Relaxed structures: P63/mmc Cd(0001) on P3121 GeO2(10-11)

5 cells of Cd(0001) on 1 of GeO2(10-11), with [1-100] along [1-210]; the film is strained by −4.6% and −5.0% in the plane and +8.2% along its normal. The learned potential PET-MAD placed the film on the substrate, for up to three pairs of terminations. DFT then relaxed up to 6 Å on each side of the interface, with the rest of the substrate held and the rest of the film rigid, and the same atoms of each slab alone.

The interface (Cd25Ge18O36), relaxed in r2SCAN+rVV10:
79
Lattice="4.9275 0 0 -2.4637 7.081 0 0 0 48" pbc="T T F"
O 1.524 1.927 6.899
O -0.445 4.033 7.608
Ge 0.605 2.662 8.05
O 2.32 5.785 8.195
Ge -1.002 5.257 8.646
O -0.179 6.808 8.744
Ge 1.492 7.062 8.998
O -0.537 1.62 9.055
O 1.402 3.348 9.535
O -1.032 4.797 10.356
O 1.804 6.716 10.952
Ge 1.156 2.746 11.128
O 2.004 1.218 11.428
Ge 2.807 5.279 11.59
O -0.425 2.464 11.814
Ge 3.618 1 12.016
O 1.726 4.053 12.16
O -1.168 5.784 12.947
O 3.76 0.464 13.658
O 1.726 2.195 14.445
Ge -1.364 5.299 14.62
O -0.559 3.769 14.909
Ge 2.727 0.869 15.005
O 1.905 5.05 15.101
Ge 1.1 3.521 15.391
O -0.737 6.625 15.565
O 3.76 1.275 16.352
O 1.296 3.035 17.064
O -0.737 4.766 17.85
Ge 3.564 0.789 18.025
O 1.905 6.341 18.315
Ge 0.264 3.441 18.411
O 1.905 0.541 18.506
Ge -1.364 6.092 18.796
O 4.19 2.115 18.971
O 1.296 3.846 19.758
O -1.168 5.607 20.469
O 4.19 0.285 21.263
Ge 1.106 3.381 21.443
O 1.915 1.866 21.771
Ge 2.721 6.034 21.804
O -0.554 3.126 21.9
Ge 3.576 1.604 22.234
O 1.735 4.712 22.374
O -1.142 6.445 23.118
O 3.801 1.093 23.888
Ge -1.175 5.877 24.758
O 1.909 2.904 24.935
O -0.267 4.425 24.971
Ge 2.918 1.548 25.333
O 2.178 5.704 25.537
O 1.887 0.139 25.758
Ge 1.195 4.17 25.978
O 3.971 1.744 26.689
Cd -2.314 7.071 27.42
Cd 1.176 4.202 28.631
Cd 3.579 2.605 28.752
Cd -1.253 5.492 29.478
Cd 1.178 1.36 29.698
Cd 1.092 5.453 31.293
Cd 3.558 1.259 31.46
Cd 1.073 2.674 32.446
Cd -1.394 4.081 32.409
Cd -1.378 6.9 32.363
Cd 1.813 1.178 35.114
Cd -0.651 2.594 35.114
Cd 1.813 4.01 35.114
Cd -0.651 5.427 35.114
Cd 1.813 6.843 35.114
Cd 3.454 1.173 38.113
Cd 0.99 2.589 38.113
Cd 3.454 4.005 38.113
Cd 0.99 5.421 38.113
Cd -1.473 6.837 38.113
Cd 1.812 1.177 41.113
Cd -0.652 2.593 41.113
Cd 1.811 4.009 41.113
Cd -0.652 5.425 41.113
Cd 1.812 6.841 41.113

The strained slab of P63/mmc Cd(0001) alone (Cd25), relaxed in r2SCAN+rVV10:
25
Lattice="4.9275 0 0 -2.4637 7.081 0 0 0 25.6" pbc="T T F"
Cd 1.801 1.242 6.823
Cd 1.8 4.071 6.824
Cd -0.663 5.492 6.848
Cd -0.658 2.654 6.994
Cd 1.801 6.903 6.959
Cd 3.417 4.191 9.792
Cd 3.416 1.357 9.867
Cd 0.954 5.606 9.87
Cd -1.508 7.022 9.883
Cd 0.955 2.777 9.957
Cd 1.787 1.282 12.86
Cd -0.677 2.698 12.86
Cd 1.787 4.114 12.86
Cd -0.677 5.531 12.86
Cd 1.787 6.947 12.86
Cd 3.428 1.277 15.86
Cd 0.965 2.693 15.86
Cd 3.428 4.109 15.86
Cd 0.965 5.525 15.86
Cd -1.499 6.941 15.86
Cd 1.786 1.281 18.86
Cd -0.678 2.697 18.86
Cd 1.786 4.113 18.86
Cd -0.678 5.529 18.86
Cd 1.786 6.946 18.86
